Relaxed surfaces of PClNd4O4 (P-3m1)

Miller indices refer to the conventional cell with roughly a = 4.0 Å, c = 13.9 Å. A slab's termination, or an adsorbate's site, needn't be the most stable one. Unless it was free, the lattice is the bulk crystal's, which may come from another functional.

A (01-12) slab (4 Cl, 16 Nd, 16 O and 4 P atoms), relaxed in r2SCAN:
40
Lattice="3.9931 0 0 0 15.6971 0 0 0 26.7819" pbc="T T F"
O 1.997 4.365 7.972
O 0 12.233 8.008
Cl 1.997 8.014 8.5
Nd 0 5.193 8.584
Nd 1.997 13.562 8.616
P 0 15.662 8.627
Nd 0 10.338 8.94
Nd 1.997 2.107 9.048
O 0 3.312 9.739
O 1.997 11.055 9.852
O 0 6.119 10.781
O 1.997 13.787 10.936
Nd 0 15.106 11.597
Nd 1.997 6.86 11.668
P 1.997 1.502 11.841
Cl 0 9.384 11.856
Nd 1.997 11.856 12.015
Nd 0 3.642 12.076
O 1.997 4.929 12.71
O 0 12.65 12.878
O 1.997 7.618 13.904
O 0 15.339 14.072
Nd 1.997 0.929 14.706
Nd 0 8.412 14.767
P 0 3.069 14.941
Cl 1.997 10.884 14.925
Nd 0 13.408 15.114
Nd 1.997 5.162 15.185
O 0 6.481 15.846
O 1.997 14.149 16.001
O 0 9.213 16.93
O 1.997 1.259 17.043
Nd 0 2.464 17.734
Nd 1.997 9.93 17.842
P 1.997 4.606 18.155
Nd 0 6.706 18.166
Nd 1.997 15.075 18.198
Cl 0 12.254 18.282
O 0 0.206 18.81
O 1.997 8.035 18.774

A (0001) slab (2 Cl, 8 Nd, 8 O and 2 P atoms), relaxed in r2SCAN:
20
Lattice="3.9931 0 0 0 6.9162 0 0 0 29.6113" pbc="T T F"
Cl 0 0.146 7.986
Nd 1.997 5.83 9.841
Nd 0 2.259 9.996
O 0 4.543 9.96
O 1.997 1.202 10.37
O 1.997 5.726 12.059
O 0 2.335 12.188
Nd 1.997 1.151 12.997
Nd 0 4.616 13.019
P 1.997 3.464 14.814
P 0 6.91 14.797
Nd 0 2.307 16.615
Nd 1.997 5.758 16.593
O 1.997 1.123 17.423
O 0 4.648 17.552
O 0 2.256 19.242
Nd 1.997 1.199 19.615
O 1.997 5.831 19.651
Nd 0 4.544 19.77
Cl 1.997 3.312 21.625

A (10-10) slab (3 Cl, 12 Nd, 12 O and 3 P atoms), relaxed in r2SCAN:
30
Lattice="3.9931 0 0 0 14.0913 0 0 0 27.047" pbc="T T F"
Nd 1.997 9.213 8.017
O 1.997 11.317 7.969
O 0 9.474 9.023
Nd 0 12.212 9.011
P 1.997 0.084 9.883
Cl 1.997 7.21 10.218
O 0 11.426 11.175
Nd 0 1.804 11.306
O 0 4.205 11.317
Nd 0 9.173 11.388
Nd 1.997 4.76 12.186
O 1.997 2.511 12.419
Nd 1.997 12.261 12.374
O 1.997 9.633 12.48
P 0 0 13.523
Cl 0 7.046 13.523
O 1.997 4.459 14.567
O 1.997 11.58 14.628
Nd 1.997 1.831 14.673
Nd 1.997 9.331 14.861
Nd 0 4.918 15.659
O 0 9.886 15.73
Nd 0 12.287 15.741
O 0 2.665 15.872
Cl 1.997 6.881 16.829
P 1.997 14.007 17.164
Nd 0 1.879 18.036
O 0 4.617 18.024
Nd 1.997 4.879 19.03
O 1.997 2.774 19.078

A (01-11) slab (8 Cl, 32 Nd, 32 O and 8 P atoms), relaxed in r2SCAN:
80
Lattice="3.9931 0 0 0 29.0188 0 0 0 28.9538" pbc="T T F"
Cl 0 7.158 7.85
O 0 26.026 7.956
O 1.997 11.215 8.069
Nd 0 23.976 8.33
Nd 1.997 9.136 8.617
Nd 1.997 27.184 8.797
Nd 0 12.284 8.903
P 0 0.164 9.292
P 1.997 14.447 9.329
O 1.997 24.253 9.36
O 0 18.895 9.6
O 1.997 4.513 9.737
O 0 9.79 9.652
Nd 1.997 2.156 10.233
Nd 0 16.472 10.191
Nd 0 5.238 10.447
Nd 1.997 19.566 10.384
Cl 0 22.193 10.978
O 1.997 17.479 11.097
O 1.997 26.725 11.062
O 0 3.105 11.169
Cl 1.997 7.714 11.288
O 0 12.159 11.251
Nd 1.997 24.582 11.682
Nd 0 10.033 11.915
Nd 1.997 13.277 12.146
Nd 0 27.868 12.063
O 1.997 19.954 12.728
O 0 25.187 12.693
P 1.997 0.831 12.779
P 0 15.301 12.794
O 0 5.514 12.88
O 1.997 10.661 12.913
Nd 0 2.885 13.511
Nd 1.997 17.346 13.471
Nd 0 20.552 13.723
Nd 1.997 6.065 13.896
Cl 1.997 22.997 14.33
O 0 18.445 14.36
O 1.997 3.943 14.471
O 0 27.549 14.483
Cl 0 8.494 14.623
O 1.997 13.046 14.594
Nd 0 25.426 15.058
Nd 1.997 10.939 15.231
Nd 1.997 28.606 15.443
Nd 0 14.146 15.483
O 0 20.83 16.04
O 1.997 25.978 16.074
P 0 1.642 16.175
O 0 11.537 16.226
P 1.997 16.19 16.16
O 1.997 6.304 16.261
Nd 0 18.214 16.808
Nd 1.997 3.623 16.891
Nd 1.997 21.459 17.039
Nd 0 6.909 17.272
O 1.997 19.333 17.702
Cl 0 23.778 17.666
O 1.997 28.387 17.784
O 0 4.766 17.892
O 0 14.012 17.857
Cl 1.997 9.298 17.976
Nd 1.997 26.254 18.507
Nd 0 11.925 18.57
Nd 0 0.317 18.72
Nd 1.997 15.019 18.763
O 0 26.979 19.216
O 1.997 21.701 19.302
O 1.997 12.597 19.354
O 0 7.238 19.594
P 0 17.044 19.625
P 1.997 2.309 19.662
Nd 1.997 19.207 20.051
Nd 0 4.308 20.156
Nd 0 22.355 20.337
Nd 1.997 7.516 20.624
O 0 20.277 20.885
O 1.997 5.465 20.998
Cl 1.997 24.333 21.104

A (11-22) slab (6 Cl, 24 Nd, 24 O and 6 P atoms), relaxed in r2SCAN with the first 23 atoms held:
60
Lattice="6.9162 0 0 0 14.6461 0 0 0 26.5552" pbc="T T F"
Nd 4.611 11.828 11.112
Cl 3.458 6.234 11.602
P 0 13.557 11.602
Nd 2.305 0.641 12.092
Nd 5.763 8.339 12.198
O 4.611 1.478 12.329
O 1.153 8.626 12.279
O 2.305 3.299 12.845
O 5.763 10.446 12.795
Nd 4.611 3.585 12.926
Nd 1.153 11.283 13.033
Cl 0 5.69 13.523
P 3.458 13.013 13.523
Nd 5.763 0.097 14.013
Nd 2.305 7.795 14.119
O 4.611 8.081 14.2
O 1.153 0.934 14.25
O 2.305 9.902 14.716
O 5.763 2.754 14.766
Nd 1.153 3.041 14.847
Nd 4.611 10.739 14.953
Cl 3.458 5.146 15.444
P 0 12.469 15.444
P 2.429 13.893 7.614
Cl 3.811 7.294 7.839
Nd 5.762 9.474 8.447
Nd 2.562 1.911 8.477
O 4.752 2.62 8.531
O 0.999 9.745 8.736
Nd 4.631 4.732 9.134
O 5.747 11.518 9.056
O 2.521 4.224 9.262
Nd 1.063 12.14 9.327
P 3.503 14.169 9.557
Cl 6.912 6.721 9.77
Nd 5.753 1.293 10.257
Nd 2.321 8.818 10.25
O 1.109 2.007 10.352
O 4.644 9.212 10.407
O 2.353 10.971 10.946
O 5.75 3.812 10.953
Nd 1.165 4.179 11.022
Nd 5.741 7.217 16.037
Nd 2.294 14.228 15.988
O 4.58 0.395 16.115
O 1.148 7.588 16.1
O 2.277 2.165 16.668
O 5.841 9.388 16.716
Nd 4.597 2.573 16.8
Nd 1.236 10.095 16.779
Cl 6.911 4.629 17.234
P 3.538 11.899 17.536
Nd 5.769 13.879 17.67
O 4.403 7.203 17.823
Nd 2.273 6.707 17.937
O 1.071 14.513 17.996
O 5.825 1.587 18.343
O 2.199 8.817 18.518
Nd 4.386 9.455 18.533
Nd 1.072 1.935 18.588

A (11-21) slab (12 Cl, 48 Nd, 48 O and 12 P atoms), relaxed in r2SCAN:
120
Lattice="13.8324 0 0 3.4581 14.232 0 0 0 27.3807" pbc="T T F"
P 5.952 13.408 7.669
O 11.709 2.672 8.114
Nd 2.581 1.951 8.189
O 4.809 2.625 8.172
Nd 9.511 2.051 8.255
O 9.278 4.394 8.348
Nd 4.793 4.757 8.518
O 2.647 4.415 8.593
Nd 11.476 4.75 8.657
Cl 6.95 6.979 8.827
Cl 13.888 6.981 8.865
Nd 9.256 9.25 9.119
Nd 2.305 9.173 9.166
O 4.449 9.471 9.41
O 11.422 9.537 9.353
O 9.289 11.337 9.437
O 16.121 11.27 9.416
P 13.744 13.927 9.549
Nd 4.536 11.963 9.624
P 6.968 13.956 9.585
Nd 11.535 12.013 9.711
O 1.157 2.323 9.982
O 7.962 2.322 9.976
Nd 5.732 1.593 10.101
Nd 12.614 1.631 10.056
Nd 8.205 4.533 10.333
O 5.769 4.192 10.447
Nd 1.245 4.566 10.368
O 12.834 4.164 10.468
Cl 3.496 6.686 10.815
Cl 10.381 6.729 10.767
Nd 12.71 8.806 11.026
Nd 5.795 8.808 11.059
O 8.137 9.219 11.085
O 15.031 9.197 11.143
O 5.829 11.026 11.385
O 12.712 11.039 11.392
Nd 8.078 11.859 11.435
Nd 14.996 11.896 11.421
P 3.442 13.687 11.639
P 10.395 13.672 11.672
Nd 9.238 1.256 11.928
Nd 2.256 1.214 11.972
O 11.564 2.014 12.115
O 4.601 2.052 12.057
O 2.293 3.874 12.328
Nd 11.453 4.229 12.318
O 9.15 3.861 12.396
Nd 4.581 4.27 12.413
Cl 6.936 6.42 12.744
Cl 13.859 6.429 12.734
Nd 9.275 8.613 13.016
Nd 2.364 8.607 13.054
O 4.648 8.92 13.088
O 11.584 8.922 13.069
O 9.261 10.801 13.322
O 16.16 10.797 13.341
Nd 4.632 11.595 13.429
Nd 11.549 11.602 13.46
P 6.917 13.393 13.677
P 13.831 13.391 13.704
Nd 5.741 0.95 13.921
Nd 12.659 0.957 13.952
O 1.13 1.755 14.04
O 8.03 1.751 14.059
O 5.707 3.63 14.311
O 12.643 3.632 14.293
Nd 1.094 3.945 14.327
Nd 8.015 3.939 14.365
Cl 3.431 6.123 14.646
Cl 10.355 6.131 14.637
Nd 12.71 8.282 14.967
O 8.14 8.691 14.985
Nd 5.838 8.323 15.062
O 14.998 8.678 15.052
O 5.726 10.537 15.266
O 12.689 10.5 15.324
Nd 15.035 11.337 15.408
Nd 8.052 11.296 15.452
P 3.474 13.097 15.741
P 10.354 13.112 15.708
Nd 9.212 0.693 15.946
Nd 2.294 0.655 15.96
O 4.579 1.512 15.988
O 11.461 1.526 15.996
O 2.259 3.355 16.238
O 9.154 3.333 16.296
Nd 11.495 3.743 16.322
Nd 4.58 3.746 16.355
Cl 6.909 5.822 16.614
Cl 13.794 5.865 16.566
O 4.457 8.387 16.912
O 11.521 8.36 16.933
Nd 2.213 7.986 17.013
Nd 9.085 8.019 17.047
Nd 4.677 10.921 17.325
Nd 11.559 10.958 17.279
O 9.328 10.23 17.405
O 16.134 10.228 17.399
Nd 5.756 0.538 17.669
Nd 12.754 0.589 17.756
P 13.781 12.827 17.795
P 7.005 12.857 17.831
O 8.002 1.215 17.944
O 1.17 1.282 17.964
O 5.868 3.015 18.028
O 12.841 3.081 17.971
Nd 1.153 3.379 18.214
Nd 8.035 3.301 18.261
Cl 3.402 5.57 18.516
Cl 10.341 5.572 18.554
Nd 5.815 7.802 18.724
O 14.643 8.136 18.788
Nd 12.497 7.794 18.863
O 8.013 8.157 19.033
Nd 7.78 10.501 19.126
O 12.482 9.927 19.208
Nd 14.709 10.6 19.192
O 5.581 9.88 19.267
P 14.796 13.376 19.712

A (10-11) slab (8 Cl, 32 Nd, 32 O and 8 P atoms), relaxed in r2SCAN:
80
Lattice="7.9861 0 0 1.9965 14.5094 0 0 0 29.0305" pbc="T T F"
P 7.989 13.95 7.815
Nd 2.018 8.576 7.952
Nd 5.969 8.575 7.954
O 2.036 10.596 8.499
O 5.95 10.596 8.501
O 7.987 8.489 8.896
O 3.992 8.565 9.053
Nd 7.987 11.502 9.437
Nd 4.145 0.719 9.545
Nd 7.836 0.72 9.546
Cl 2.011 6.095 9.666
Cl 5.975 6.112 9.67
Nd 3.993 11.169 9.722
O 4.043 3.031 10.123
O 7.939 3.034 10.127
O 1.998 1.08 10.508
O 5.991 1.137 10.818
Nd 1.999 3.302 11.024
Nd 5.99 3.408 11.146
P 2.019 12.851 11.107
P 5.968 12.85 11.108
Nd 3.992 7.727 11.241
Nd 7.987 7.813 11.172
O 3.993 9.942 11.644
O 7.985 9.991 11.574
O 1.982 7.921 12.416
O 6.004 7.917 12.416
Nd 3.993 14.354 12.662
Nd 7.987 14.308 12.781
Cl 3.981 5.2 12.889
Cl 7.994 5.23 12.905
Nd 1.954 10.513 12.957
Nd 6.032 10.514 12.957
O 1.996 2.433 13.227
O 5.99 2.498 13.36
O 3.987 0.362 14.003
O 7.993 0.362 14.003
Nd 3.974 2.528 14.461
Nd 8.006 2.529 14.461
P 7.986 12.015 14.544
P 3.993 12.059 14.486
Nd 1.977 7.036 14.57
Nd 6.008 7.036 14.57
O 1.99 9.202 15.027
O 5.996 9.202 15.027
O 3.992 7.066 15.671
O 7.986 7.131 15.804
Cl 1.989 4.334 16.125
Cl 6.002 4.365 16.142
Nd 2.039 13.56 16.073
Nd 5.947 13.56 16.073
Nd 3.993 9.765 16.249
Nd 7.986 9.72 16.369
O 3.979 1.647 16.615
O 8.001 1.643 16.615
O 7.986 14.132 17.387
O 3.994 14.083 17.456
Nd 5.991 1.837 17.79
Nd 1.996 1.752 17.858
Nd 3.993 6.156 17.884
P 1.974 11.223 17.923
P 6.012 11.223 17.923
Nd 7.984 6.262 18.007
O 3.992 8.428 18.212
O 7.985 8.484 18.523
O 2.044 6.531 18.903
O 5.939 6.534 18.908
Nd 7.986 12.905 19.309
Cl 4.008 3.452 19.36
Cl 7.971 3.469 19.365
Nd 2.146 8.844 19.484
Nd 5.837 8.845 19.485
Nd 3.993 12.571 19.594
O 5.991 1 19.977
O 1.995 1.075 20.134
O 1.957 13.478 20.531
O 6.029 13.478 20.53
Nd 4.014 0.989 21.076
Nd 7.965 0.989 21.078
P 3.991 10.123 21.215
